Relaxed point defects in SrLiSb (Pnma)

Each is one defect in a periodic cell, named by the atoms that it adds and removes. Nearby atoms may have rearranged, and its site needn't be the most stable one. Unless it was free, the lattice is the bulk crystal's, which may come from another functional.

Sr in place of one Sb atom (Li16Sb15Sr17, charge +3), loosely relaxed in r2SCAN+rVV10:
48
Lattice="-8.027 0 8.4343 -8.027 0 -8.4343 -8.027 -9.6224 0" pbc="T T T"
Li -14.836 -8.43 -7.801
Sr -12.031 -5.657 -6.899
Sr -8.094 -1.229 -5.943
Sr -12.219 -8.425 -5.021
Sb -13.867 -3.639 -5.022
Li -10.785 -3.58 -4.845
Li -13.425 -1.189 -3.563
Sb -10.37 -6.126 -3.507
Li -13.468 -5.866 -3.432
Li -5.437 -1.352 -3.429
Sb -10.311 -1.202 -3.421
Sr -16.092 -8.42 -2.463
Sr -16.107 -3.591 -2.469
Sr -8.077 -3.637 -2.446
Sr -12.063 -3.625 -1.803
Sr -20.112 -8.425 -1.74
Sr -12.035 -8.417 -1.428
Sb -14.334 -6.017 -0.753
Sb -6.291 -6.023 -0.759
Sb -14.323 -1.204 -0.774
Sb -6.312 -1.191 -0.769
Li -17.364 -6.017 -0.663
Li -9.337 -1.21 -0.666
Li -9.346 -6.061 -0.626
Li -14.838 -3.57 0.58
Li -6.774 -3.636 0.598
Li -14.936 -8.411 0.687
Sb -9.823 -3.707 0.722
Sb -17.846 -3.514 0.723
Sb -18.022 -8.424 0.831
Sb -9.798 -8.424 0.893
Sr -12.043 -1.57 1.539
Sr -12.137 -6.043 1.832
Sr -4.1 -1.169 1.813
Sr -16.079 -5.834 2.396
Sr -8.061 -1.375 2.382
Sr -8.089 -5.993 2.467
Sb -14.1 -8.427 3.447
Li -17.248 -8.423 3.466
Sb -13.865 -3.583 3.481
Li -10.744 -8.422 3.626
Li -10.782 -3.645 3.599
Li -13.417 -6.053 4.891
Sb -10.367 -1.098 4.928
Sb -10.303 -6.024 5.016
Sr -16.05 -8.425 6.153
Sr -12.061 -3.595 6.633
Li -9.338 -1.176 7.809

Sr in place of one Sb atom (Li16Sb15Sr17, charge -1, atomic moments summing to 0.5 μB), loosely relaxed in r2SCAN+rVV10:
48
Lattice="-8.027 0 8.4343 -8.027 0 -8.4343 -8.027 -9.6224 0" pbc="T T T"
Li -14.7 -8.42 -7.835
Sr -12.054 -5.716 -6.829
Sr -8.012 -1.153 -5.962
Sr -12.657 -8.4 -5.025
Sb -13.862 -3.557 -4.971
Li -10.767 -3.567 -4.839
Li -13.398 -1.163 -3.57
Sb -10.355 -6.095 -3.504
Li -13.517 -5.829 -3.448
Li -5.476 -1.373 -3.45
Sb -10.28 -1.198 -3.404
Sr -15.876 -8.43 -2.607
Sr -16.083 -3.592 -2.47
Sr -8.06 -3.634 -2.486
Sr -12.067 -3.611 -1.773
Sr -20.082 -8.417 -1.695
Sr -12.081 -8.431 -1.57
Sb -6.286 -5.992 -0.821
Sb -14.312 -1.225 -0.827
Li -17.318 -6.081 -0.665
Sb -14.326 -5.996 -0.695
Li -9.3 -1.168 -0.663
Sb -6.299 -1.245 -0.712
Li -9.352 -6.04 -0.621
Li -14.82 -3.581 0.633
Li -6.8 -3.65 0.628
Li -14.952 -8.42 0.65
Sb -9.842 -8.416 0.808
Sb -9.827 -3.676 0.765
Sb -17.859 -3.534 0.752
Sb -17.98 -8.424 0.851
Sr -12.065 -1.496 1.615
Sr -12.121 -6.053 1.812
Sr -4.11 -1.173 1.803
Sr -16.077 -5.913 2.423
Sr -8.034 -1.313 2.422
Sr -8.009 -6.054 2.484
Li -17.656 -8.425 3.521
Sb -14.015 -8.421 3.451
Sb -13.856 -3.662 3.452
Li -10.616 -8.424 3.617
Li -10.771 -3.664 3.597
Li -13.395 -6.053 4.866
Sb -10.358 -1.126 4.934
Sb -10.289 -6.027 5.043
Sr -16.027 -8.434 6.104
Sr -12.078 -3.617 6.669
Li -9.38 -1.184 7.806

Sr in place of one Sb atom (Li16Sb15Sr17, charge -3), loosely relaxed in r2SCAN+rVV10:
48
Lattice="-8.027 0 8.4343 -8.027 0 -8.4343 -8.027 -9.6224 0" pbc="T T T"
Li -14.696 -8.423 -7.858
Sr -12.124 -5.772 -6.786
Sr -7.982 -1.081 -5.978
Sr -12.535 -8.394 -5.059
Sb -13.877 -3.562 -4.941
Li -10.78 -3.561 -4.851
Li -13.44 -1.164 -3.566
Sb -10.341 -6.073 -3.508
Li -5.52 -1.396 -3.464
Li -13.48 -5.81 -3.437
Sb -10.276 -1.198 -3.426
Sr -15.854 -8.415 -2.681
Sr -16.101 -3.592 -2.465
Sr -8.078 -3.637 -2.483
Sr -12.056 -3.587 -1.774
Sr -20.109 -8.404 -1.707
Sr -12.149 -8.442 -1.653
Sb -6.28 -5.975 -0.849
Sb -14.318 -1.229 -0.84
Li -17.384 -6.072 -0.68
Sb -14.342 -6.003 -0.687
Li -9.34 -1.155 -0.673
Sb -6.325 -1.248 -0.711
Li -9.384 -6.042 -0.632
Li -14.955 -8.439 0.617
Li -6.788 -3.661 0.629
Li -14.822 -3.581 0.633
Sb -17.891 -3.522 0.747
Sb -17.998 -8.417 0.843
Sb -9.872 -8.425 0.756
Sb -9.846 -3.68 0.754
Sr -12.118 -1.428 1.686
Sr -12.121 -6.078 1.821
Sr -4.127 -1.159 1.803
Sr -16.118 -5.919 2.397
Sr -8.061 -1.331 2.42
Sr -7.96 -6.108 2.471
Sb -14.029 -8.425 3.449
Sb -13.878 -3.684 3.424
Li -17.601 -8.421 3.527
Li -10.568 -8.413 3.592
Li -10.742 -3.654 3.577
Li -13.43 -6.057 4.859
Sb -10.34 -1.127 4.915
Sb -10.297 -6.012 5.029
Sr -16.063 -8.43 6.113
Sr -12.085 -3.605 6.655
Li -9.418 -1.168 7.79

Sr in place of one Sb atom (Li16Sb15Sr17, charge +2, atomic moments summing to 0.3 μB), relaxed in r2SCAN+rVV10:
48
Lattice="-8.027 0 8.4343 -8.027 0 -8.4343 -8.027 -9.6224 0" pbc="T T T"
Li -14.828 -8.472 -7.811
Sr -12.033 -5.645 -6.859
Sr -8.063 -1.234 -5.967
Sr -12.393 -8.411 -5.029
Sb -13.873 -3.58 -5.014
Li -10.773 -3.563 -4.844
Li -13.416 -1.168 -3.581
Sb -10.371 -6.115 -3.511
Li -13.52 -5.842 -3.46
Li -5.456 -1.383 -3.498
Sb -10.293 -1.186 -3.429
Sr -16.03 -8.389 -2.54
Sr -16.117 -3.584 -2.471
Sr -8.092 -3.647 -2.455
Sr -12.064 -3.617 -1.802
Sr -20.095 -8.428 -1.737
Sr -12.04 -8.394 -1.477
Sb -6.284 -6.031 -0.753
Sb -14.331 -1.217 -0.818
Sb -6.31 -1.189 -0.796
Li -17.372 -6.035 -0.67
Sb -14.342 -6.004 -0.738
Li -9.334 -1.185 -0.678
Li -9.352 -6.056 -0.619
Li -14.832 -3.583 0.59
Li -6.79 -3.623 0.597
Li -14.953 -8.411 0.658
Sb -9.832 -3.69 0.727
Sb -17.858 -3.519 0.723
Sb -18.042 -8.417 0.833
Sb -9.805 -8.421 0.872
Sr -12.072 -1.558 1.556
Sr -12.12 -6.037 1.811
Sr -4.091 -1.17 1.794
Sr -16.1 -5.864 2.387
Sr -8.085 -1.348 2.386
Sr -8.063 -5.998 2.473
Sb -14.082 -8.426 3.43
Li -17.41 -8.417 3.484
Sb -13.877 -3.654 3.466
Li -10.749 -8.42 3.61
Li -10.781 -3.647 3.589
Li -13.413 -6.071 4.875
Sb -10.389 -1.096 4.923
Sb -10.302 -6.024 5.008
Sr -16.05 -8.425 6.129
Sr -12.063 -3.603 6.634
Li -9.358 -1.177 7.798

Sr in place of one Sb atom (Li16Sb15Sr17, charge +4, atomic moments summing to 0.2 μB), loosely relaxed in r2SCAN+rVV10:
48
Lattice="-8.027 0 8.4343 -8.027 0 -8.4343 -8.027 -9.6224 0" pbc="T T T"
Li -14.896 -8.42 -7.86
Sr -12.012 -5.626 -6.935
Sr -8.142 -1.277 -5.962
Sr -12.121 -8.422 -5.023
Sb -13.869 -3.655 -5.018
Li -10.798 -3.582 -4.838
Li -13.425 -1.181 -3.559
Sb -10.385 -6.134 -3.51
Li -13.408 -5.815 -3.4
Li -5.37 -1.403 -3.392
Sb -10.319 -1.198 -3.422
Sr -16.112 -3.596 -2.46
Sr -16.161 -8.426 -2.391
Sr -8.087 -3.628 -2.448
Sr -12.056 -3.599 -1.775
Sr -20.134 -8.423 -1.741
Sr -12.006 -8.417 -1.371
Sb -14.337 -6.035 -0.775
Sb -6.302 -6.022 -0.752
Sb -14.331 -1.197 -0.756
Sb -6.312 -1.178 -0.784
Li -17.371 -6 -0.663
Li -9.351 -1.229 -0.666
Li -9.347 -6.062 -0.628
Li -14.833 -3.578 0.57
Li -6.781 -3.631 0.58
Li -14.919 -8.414 0.701
Sb -9.826 -3.705 0.714
Sb -17.847 -3.518 0.718
Sb -18.037 -8.425 0.831
Sb -9.77 -8.425 0.915
Sr -12.016 -1.601 1.509
Sr -12.125 -6.044 1.817
Sr -4.088 -1.173 1.81
Sr -16.095 -5.829 2.379
Sr -8.073 -1.388 2.371
Sr -8.142 -5.945 2.455
Li -17.183 -8.425 3.443
Sb -14.105 -8.424 3.443
Sb -13.869 -3.568 3.46
Li -10.74 -8.421 3.628
Li -10.796 -3.648 3.605
Li -13.417 -6.045 4.888
Sb -10.383 -1.091 4.925
Sb -10.309 -6.027 5.019
Sr -16.057 -8.426 6.143
Sr -12.05 -3.62 6.661
Li -9.343 -1.176 7.809

Sr in place of one Sb atom (Li16Sb15Sr17, charge -2, atomic moments summing to 0.2 μB), relaxed in r2SCAN+rVV10:
48
Lattice="-8.027 0 8.4343 -8.027 0 -8.4343 -8.027 -9.6224 0" pbc="T T T"
Li -14.638 -8.43 -7.854
Sr -12.087 -5.758 -6.803
Sr -7.987 -1.089 -5.969
Sr -12.595 -8.405 -5.011
Sb -13.875 -3.551 -4.959
Li -10.766 -3.567 -4.846
Li -13.412 -1.161 -3.565
Sb -10.343 -6.083 -3.506
Li -13.493 -5.83 -3.447
Li -5.497 -1.381 -3.442
Sb -10.284 -1.206 -3.411
Sr -15.868 -8.434 -2.626
Sr -16.096 -3.588 -2.467
Sr -8.072 -3.636 -2.49
Sr -12.058 -3.593 -1.769
Sr -20.08 -8.421 -1.65
Sr -12.086 -8.442 -1.593
Sb -6.298 -5.981 -0.839
Sb -14.309 -1.239 -0.849
Li -17.34 -6.074 -0.674
Sb -14.328 -5.988 -0.697
Sb -6.303 -1.258 -0.708
Li -9.333 -1.175 -0.669
Li -9.366 -6.029 -0.607
Li -14.936 -8.42 0.639
Li -6.798 -3.666 0.628
Li -14.824 -3.573 0.634
Sb -9.859 -8.414 0.794
Sb -9.849 -3.671 0.765
Sb -17.865 -3.538 0.751
Sb -17.952 -8.422 0.85
Sr -12.102 -1.441 1.645
Sr -12.109 -6.054 1.813
Sr -4.103 -1.176 1.798
Sr -16.098 -5.907 2.406
Sr -8.056 -1.328 2.41
Sr -7.968 -6.117 2.495
Sb -14.023 -8.423 3.449
Li -17.623 -8.416 3.523
Sb -13.861 -3.67 3.451
Li -10.615 -8.422 3.627
Li -10.761 -3.657 3.588
Li -13.4 -6.058 4.873
Sb -10.327 -1.125 4.935
Sb -10.301 -6.022 5.04
Sr -16.051 -8.429 6.122
Sr -12.071 -3.621 6.676
Li -9.39 -1.185 7.806

One interstitial Li atom (Li33Sb32Sr32, charge +1), relaxed in r2SCAN+rVV10:
97
Lattice="8.027 -9.6224 8.4343 -8.027 -9.6224 8.4343 8.027 -9.6224 -8.4343" pbc="T T T"
Sr 8.014 -10.819 -6.005
Li 5.365 -13.231 -4.96
Sb 10.243 -13.229 -5.009
Li 5.29 -8.41 -4.874
Sb 5.814 -10.811 -3.48
Sr 8.057 -13.231 -2.486
Sr 4.083 -13.231 -2.01
Sr 4.034 -8.42 -1.77
Sb 9.782 -15.628 -0.779
Sb 1.781 -6.029 -0.786
Li 6.699 -15.626 -0.656
Sb 1.853 -15.54 -0.712
Sb 1.853 -10.92 -0.711
Li 6.697 -10.835 -0.655
Li 0.751 -13.227 0.544
Li 1.286 -18.023 0.648
Li 9.297 -18.048 0.633
Li 9.304 -13.229 0.629
Li 1.286 -8.435 0.648
Li 1.273 -3.606 0.626
Sb 6.25 -18.069 0.773
Sb 14.263 -18.023 0.768
Li 3.124 -13.232 0.791
Sb 6.055 -13.231 0.758
Sb 6.247 -8.393 0.774
Sr 3.982 -20.462 1.748
Sr 12.021 -20.435 1.735
Sr 3.981 -5.998 1.748
Sr 11.975 -15.645 1.763
Sr 4.049 -15.854 1.863
Sr 4.048 -10.608 1.864
Sr 8.01 -20.459 2.444
Sr 7.992 -15.63 2.448
Sr 7.992 -10.828 2.448
Sr -0.013 -6.016 2.43
Sr -0.033 -15.657 2.48
Sr -0.033 -10.8 2.481
Sb 10.269 -22.852 3.399
Sb 10.226 -18.045 3.44
Sb 2.206 -13.23 3.39
Sb 10.205 -13.228 3.431
Sb 2.21 -18.073 3.458
Li 5.23 -13.231 3.546
Sb 2.209 -8.386 3.458
Li 5.277 -22.852 3.572
Li 5.354 -18.117 3.62
Li -2.776 -13.23 3.586
Li -2.738 -8.429 3.56
Li 5.353 -8.345 3.62
Li 10.75 -20.428 4.83
Li 2.712 -20.462 4.857
Li 2.716 -15.641 4.872
Li 10.738 -15.634 4.861
Li 2.716 -10.819 4.873
Li 2.711 -5.997 4.857
Sb 5.817 -20.472 5.014
Sb 5.794 -15.652 4.988
Sb -2.235 -15.636 4.997
Sb -2.237 -10.826 4.998
Sb 5.792 -10.81 4.988
Sb -2.211 -6.029 4.955
Sr 8.062 -22.854 5.893
Sr 8.052 -18.073 6
Sr 0.01 -18.043 5.976
Sr 0.011 -13.231 5.953
Sr 8.031 -13.23 5.97
Sr 0.011 -8.421 5.976
Sr 4 -22.852 6.669
Sr 4.022 -18.057 6.677
Sr -3.999 -13.231 6.679
Sr 4.035 -13.231 6.675
Sr -3.992 -8.417 6.664
Sr 4.021 -8.402 6.677
Sb 1.791 -15.634 7.635
Sb -6.244 -10.807 7.647
Sb 1.791 -10.826 7.637
Sb 1.754 -20.453 7.654
Li 6.716 -25.221 7.805
Li 6.718 -20.483 7.806
Li -1.275 -15.623 7.782
Li 6.743 -15.648 7.775
Li -1.275 -10.84 7.783
Li 6.742 -10.812 7.774
Li 1.279 -13.23 9.049
Li 1.269 -18.034 9.067
Sb 6.11 -22.851 9.24
Sb 6.237 -18.058 9.204
Sb -1.793 -13.232 9.213
Sb 6.246 -13.23 9.183
Sr 3.946 -20.436 10.196
Sr 3.994 -15.648 10.169
Sr -0.017 -15.623 10.878
Sb 2.197 -18.035 11.874
Li 2.711 -20.447 13.295
Li 2.723 -15.654 13.264
Sb -2.21 -15.612 13.447
Sr 0.024 -18.011 14.434

Sb in place of one Li atom (Li31Sb33Sr32, charge +2), relaxed in r2SCAN+rVV10:
96
Lattice="8.027 -9.6224 8.4343 -8.027 -9.6224 8.4343 8.027 -9.6224 -8.4343" pbc="T T T"
Sr 7.971 -10.927 -5.868
Sb 10.253 -13.232 -5.007
Li 5.288 -13.245 -4.856
Li 5.262 -8.419 -4.818
Sb 5.797 -10.821 -3.423
Sr 8.064 -13.245 -2.442
Sr 4.078 -13.184 -1.778
Sr 4.027 -8.419 -1.735
Sb 1.805 -15.56 -0.871
Sb 9.833 -15.641 -0.78
Sb 1.787 -10.835 -0.794
Sb 1.786 -6.004 -0.795
Li 6.751 -15.641 -0.641
Li 6.756 -10.833 -0.631
Li 9.323 -18.041 0.632
Li 9.308 -13.233 0.637
Li 1.282 -8.418 0.641
Li 1.257 -3.64 0.649
Sb 1.229 -18.039 0.665
Li 1.258 -13.195 0.652
Sb 6.206 -18.041 0.78
Sb 14.217 -18.04 0.789
Sb 6.237 -13.235 0.784
Sb 6.244 -8.417 0.783
Sr 3.988 -10.821 1.742
Sr 3.987 -6.014 1.741
Sr 4.028 -20.475 1.779
Sr 11.99 -20.489 1.773
Sr 4.029 -15.607 1.781
Sr 11.991 -15.591 1.775
Sr 8.013 -20.441 2.448
Sr 8.015 -15.641 2.448
Sr 8.02 -10.831 2.437
Sr -0.012 -10.807 2.471
Sr -0.012 -6.028 2.47
Sr -0.055 -15.531 2.566
Sb 10.254 -22.859 3.441
Sb 10.273 -18.042 3.42
Sb 2.228 -13.226 3.429
Sb 10.254 -13.221 3.441
Sb 2.236 -8.417 3.433
Li 5.271 -8.418 3.549
Li 5.29 -22.865 3.579
Sb 2.279 -18.04 3.563
Li 5.337 -18.042 3.582
Li -2.738 -13.214 3.579
Li 5.292 -13.217 3.579
Li -2.716 -8.417 3.552
Li 2.734 -10.828 4.847
Li 2.733 -6.008 4.846
Li 2.758 -20.492 4.898
Li 10.755 -20.439 4.859
Li 2.757 -15.591 4.899
Li 10.754 -15.643 4.858
Sb 5.791 -20.44 4.991
Sb -2.228 -15.64 5.011
Sb 5.793 -15.643 4.991
Sb -2.219 -10.824 5
Sb 5.814 -10.823 4.995
Sb -2.217 -6.012 5.001
Sr 8.019 -22.796 5.926
Sr 8.02 -13.287 5.926
Sr 0.001 -18.042 6.03
Sr 8.063 -18.042 5.967
Sr 0.036 -13.215 5.993
Sr 0.042 -8.419 5.968
Sr -3.938 -8.419 6.624
Sr 4.005 -8.418 6.624
Sr 4.035 -22.864 6.69
Sr 4.059 -18.042 6.731
Sr -3.949 -13.277 6.654
Sr 4.035 -13.219 6.688
Sb 1.795 -20.452 7.648
Sb 1.796 -15.63 7.647
Sb -6.221 -10.897 7.562
Sb 1.805 -10.819 7.653
Li 6.718 -25.226 7.764
Li 6.762 -20.439 7.799
Li -1.271 -15.628 7.802
Li 6.761 -15.644 7.798
Li 6.718 -10.855 7.764
Li -1.277 -10.82 7.792
Li 1.289 -18.04 9.076
Li 1.281 -13.225 9.071
Sb 6.252 -22.856 9.219
Sb 6.257 -18.04 9.223
Sb -1.791 -13.225 9.218
Sb 6.254 -13.224 9.218
Sr 4.001 -20.448 10.165
Sr 4.001 -15.632 10.164
Sr -0.008 -15.626 10.871
Sb 2.254 -18.04 11.846
Li 2.799 -20.445 13.221
Li 2.799 -15.635 13.221
Sb -2.214 -15.636 13.429
Sr -0.013 -18.041 14.237

One Sb vacancy (Li32Sb31Sr32, charge +3), relaxed in r2SCAN+rVV10:
95
Lattice="8.027 -9.6224 8.4343 -8.027 -9.6224 8.4343 8.027 -9.6224 -8.4343" pbc="T T T"
Sr 7.907 -10.982 -6.034
Sb 10.254 -13.187 -5.011
Li 5.27 -13.247 -4.839
Li 5.303 -8.42 -4.833
Sb 5.827 -10.819 -3.438
Sr 8.049 -13.233 -2.458
Sr 4.036 -13.229 -1.767
Sr 4.004 -8.421 -1.76
Sb 9.807 -15.647 -0.767
Sb 1.78 -10.831 -0.791
Sb 1.778 -6.011 -0.791
Sb 1.774 -15.652 -0.724
Li 6.764 -15.643 -0.645
Li 6.726 -10.863 -0.619
Li 1.033 -18.043 0.372
Li 1.287 -13.197 0.621
Li 9.31 -13.216 0.63
Li 1.286 -3.645 0.622
Li 9.312 -18.043 0.655
Li 1.288 -8.421 0.66
Sb 6.18 -18.044 0.817
Sb 6.257 -13.217 0.783
Sb 6.241 -8.42 0.775
Sb 14.318 -18.043 0.867
Sr 4.087 -20.572 1.698
Sr 4.087 -15.515 1.699
Sr 3.99 -10.817 1.743
Sr 3.99 -6.023 1.743
Sr 11.997 -20.448 1.79
Sr 11.996 -15.638 1.79
Sr -0.118 -15.482 2.4
Sr 8.032 -20.477 2.456
Sr 8.032 -15.609 2.456
Sr -0.026 -10.818 2.485
Sr 8.003 -10.823 2.473
Sr -0.026 -6.023 2.484
Sb 10.242 -22.87 3.447
Sb 10.23 -18.044 3.445
Sb 2.227 -13.279 3.421
Sb 10.241 -13.216 3.447
Sb 2.238 -8.421 3.443
Li 5.29 -22.882 3.603
Li 5.682 -18.044 3.552
Li -2.757 -13.217 3.595
Li 5.29 -13.204 3.603
Li -2.738 -8.42 3.607
Li 5.254 -8.42 3.581
Li 10.741 -20.45 4.863
Li 10.741 -15.638 4.863
Li 2.737 -10.823 4.87
Li 2.738 -6.02 4.87
Li 2.86 -20.666 5.005
Sb 5.718 -20.405 4.971
Sb 5.717 -15.683 4.97
Sb -2.199 -15.645 4.995
Li 2.859 -15.421 5.006
Sb -2.23 -10.826 5.018
Sb 5.795 -10.824 5.012
Sb -2.227 -6.016 5.017
Sr 8.036 -22.85 5.979
Sr 8.083 -18.044 6.012
Sr 0.022 -13.231 5.976
Sr 8.035 -13.237 5.979
Sr 0.017 -8.421 5.966
Sr -0.116 -18.044 6.167
Sr 4.055 -22.931 6.744
Sr -3.992 -13.237 6.667
Sr 4.056 -13.158 6.744
Sr -4.006 -8.421 6.701
Sr 4.043 -8.421 6.71
Sr 4.112 -18.043 6.826
Sb 1.81 -20.416 7.602
Sb 1.81 -15.67 7.602
Sb -6.255 -10.813 7.711
Sb 1.781 -10.818 7.668
Li 6.752 -25.277 7.778
Li 6.756 -20.437 7.817
Li 6.756 -15.651 7.817
Li -1.301 -15.602 7.814
Li -1.263 -10.823 7.789
Li 6.751 -10.81 7.778
Li 1.319 -18.043 9.113
Li 1.283 -13.248 9.064
Sb 6.224 -22.834 9.217
Sb 6.224 -13.254 9.217
Sb -1.772 -13.247 9.216
Sb 6.274 -18.044 9.261
Sr 3.998 -20.442 10.217
Sr 3.998 -15.644 10.217
Sr -0.024 -15.641 10.907
Sb 2.233 -18.043 11.865
Li 2.749 -20.438 13.302
Li 2.749 -15.649 13.302
Sb -2.229 -15.64 13.446
Sr -0.002 -18.044 14.3

One interstitial Sb atom (Li32Sb33Sr32, charge +3), relaxed in r2SCAN+rVV10:
97
Lattice="8.027 -9.6224 8.4343 -8.027 -9.6224 8.4343 8.027 -9.6224 -8.4343" pbc="T T T"
Sr 7.978 -10.821 -6.026
Sb 10.24 -13.327 -5.066
Li 5.325 -13.222 -4.86
Li 5.326 -8.419 -4.86
Sb 5.884 -10.821 -3.428
Sr 8.029 -13.259 -2.424
Sr 4.068 -13.234 -1.78
Sr 4.068 -8.408 -1.78
Sb 9.795 -15.668 -0.771
Sb 1.781 -15.623 -0.76
Sb 1.905 -10.821 -0.832
Sb 1.781 -6.018 -0.76
Li 6.754 -15.656 -0.63
Li 6.678 -10.822 -0.63
Li 1.214 -18.022 0.592
Li 9.307 -18.05 0.648
Li 1.323 -13.177 0.63
Li 1.322 -8.464 0.63
Li 1.214 -3.62 0.592
Li 9.334 -13.27 0.701
Sb 6.227 -18.042 0.801
Sb 14.268 -18.019 0.792
Sb 6.287 -13.213 0.771
Sb 6.287 -8.431 0.77
Sr 4.018 -20.444 1.605
Sr 4.03 -15.561 1.719
Sr 4.032 -6.082 1.718
Sr 12.009 -20.443 1.758
Sr 12.003 -15.646 1.794
Sr 4.011 -10.821 1.763
Sr 8.045 -20.443 2.431
Sr -0.067 -15.548 2.413
Sr -0.071 -6.094 2.413
Sr 8.015 -15.644 2.468
Sr 7.978 -10.821 2.527
Sr -0.03 -10.821 2.57
Sb 10.252 -22.843 3.441
Sb 10.256 -18.044 3.441
Sb 2.211 -17.943 3.368
Sb 2.213 -13.213 3.419
Sb 2.214 -8.431 3.418
Li 5.342 -22.891 3.539
Li 5.339 -17.995 3.538
Sb 10.234 -13.248 3.48
Li -2.727 -13.254 3.62
Li 5.299 -13.202 3.583
Li -2.729 -8.389 3.621
Li 5.3 -8.44 3.583
Li 10.776 -20.444 4.839
Li 2.698 -15.528 4.837
Li 2.697 -6.117 4.836
Sb 2.804 -20.446 4.891
Li 10.756 -15.646 4.873
Li 2.748 -10.823 4.865
Sb -2.202 -15.629 4.995
Sb 5.803 -15.602 4.975
Sb -2.251 -10.822 5.049
Sb 5.786 -10.822 5.015
Sb -2.203 -6.014 4.995
Sb 5.857 -20.441 5.068
Sr 8.087 -22.912 5.972
Sr 0.004 -18.007 6.01
Sr 8.089 -17.974 5.97
Sr 0.018 -13.215 5.988
Sr 8.024 -13.231 5.98
Sr 0.017 -8.429 5.987
Sr 4.021 -23.155 6.675
Sr 4.019 -17.736 6.677
Sr -4.008 -13.246 6.681
Sr 4.038 -13.198 6.701
Sr -4.008 -8.398 6.681
Sr 4.038 -8.446 6.7
Li 4.93 -20.445 7.727
Sb 1.768 -15.598 7.665
Sb -6.281 -10.821 7.668
Sb 1.78 -10.822 7.661
Li 6.752 -25.259 7.788
Sb 1.94 -20.444 7.814
Li -1.273 -15.61 7.805
Li 6.751 -15.629 7.787
Li -1.256 -10.823 7.797
Li 6.733 -10.821 7.784
Li 7.299 -20.442 7.936
Li 1.307 -17.996 9.136
Li 1.279 -13.216 9.084
Sb 6.184 -22.748 9.163
Sb 6.184 -18.14 9.163
Sb -1.801 -13.224 9.237
Sb 6.243 -13.245 9.226
Sr 3.979 -15.618 10.229
Sr 3.973 -20.443 10.525
Sr -0.015 -15.622 10.904
Sb 2.206 -18.017 11.914
Li 2.728 -15.619 13.308
Li 2.63 -20.444 13.406
Sb -2.221 -15.664 13.41
Sr -0.003 -18.035 14.415

One Li vacancy (Li31Sb32Sr32, charge -1), relaxed in r2SCAN+rVV10:
95
Lattice="8.027 -9.6224 8.4343 -8.027 -9.6224 8.4343 8.027 -9.6224 -8.4343" pbc="T T T"
Sr 8.091 -10.65 -6.128
Sb 10.244 -13.215 -5.013
Li 5.318 -13.214 -4.87
Li 5.286 -8.42 -4.882
Sb 5.837 -10.812 -3.469
Sr 8.051 -13.21 -2.492
Sr 4.04 -13.215 -1.766
Sr 4.054 -8.42 -1.77
Sb 1.804 -15.572 -0.807
Sb 9.8 -15.631 -0.798
Sb 1.805 -10.809 -0.783
Sb 1.803 -6.031 -0.782
Li 6.749 -15.623 -0.648
Li 6.758 -10.823 -0.643
Li 9.31 -18.043 0.63
Li 1.281 -13.224 0.632
Li 9.287 -13.23 0.634
Li 1.282 -8.42 0.641
Li 1.281 -3.614 0.632
Sb 14.126 -18.042 0.733
Sb 6.241 -18.042 0.779
Sb 6.232 -13.228 0.786
Sb 6.236 -8.42 0.787
Sr 12.01 -20.45 1.745
Sr 3.968 -20.419 1.743
Sr 3.968 -15.664 1.742
Sr 12.01 -15.635 1.744
Sr 3.996 -10.826 1.763
Sr 3.995 -6.014 1.763
Sr 0.064 -15.81 2.307
Sr 7.999 -20.448 2.458
Sr 7.998 -15.636 2.458
Sr -0.027 -10.831 2.459
Sr 8.001 -10.821 2.482
Sr -0.026 -6.008 2.459
Sb 10.247 -22.844 3.421
Sb 10.231 -18.043 3.432
Sb 2.217 -13.247 3.421
Sb 10.247 -13.241 3.42
Sb 2.214 -8.42 3.437
Sb 2.297 -18.041 3.548
Li 5.28 -22.843 3.574
Li 5.293 -18.041 3.593
Li -2.709 -13.25 3.564
Li 5.279 -13.242 3.574
Li -2.762 -8.42 3.603
Li 5.33 -8.42 3.587
Li 10.769 -20.441 4.846
Li 10.769 -15.645 4.846
Li 2.729 -10.843 4.849
Li 2.729 -5.997 4.85
Li 2.738 -20.45 4.873
Li 2.738 -15.633 4.872
Sb 5.82 -20.451 5.007
Sb -2.189 -15.652 4.965
Sb 5.82 -15.632 5.008
Sb -2.226 -10.83 4.999
Sb 5.798 -10.829 4.998
Sb -2.224 -6.011 4.998
Sr 0.024 -13.254 5.943
Sr 8.063 -22.852 5.975
Sr 0.047 -18.043 5.964
Sr 8.05 -18.043 5.979
Sr 8.063 -13.234 5.975
Sr -0.005 -8.422 5.971
Sr 4.005 -8.421 6.64
Sr 4.038 -22.85 6.681
Sr 4.029 -18.042 6.677
Sr -3.987 -13.248 6.669
Sr 4.038 -13.235 6.681
Sr -4.046 -8.42 6.726
Sb -6.223 -10.889 7.628
Sb 1.775 -10.834 7.636
Sb 1.793 -20.453 7.67
Sb 1.793 -15.632 7.67
Li 6.69 -25.237 7.77
Li 6.751 -20.452 7.797
Li -1.269 -15.64 7.791
Li 6.751 -15.633 7.798
Li -1.278 -10.84 7.787
Li 6.692 -10.848 7.77
Li 1.277 -18.042 9.087
Li 1.26 -13.232 9.069
Sb 6.24 -22.857 9.22
Sb 6.23 -18.043 9.228
Sb -1.795 -13.234 9.22
Sb 6.241 -13.227 9.22
Sr 3.99 -20.451 10.207
Sr 3.99 -15.634 10.207
Sr -0.025 -15.641 10.916
Sb 2.199 -18.042 11.903
Li 2.723 -20.464 13.308
Li 2.724 -15.621 13.308
Sb -2.227 -15.634 13.433
Sr 0.065 -18.043 14.6
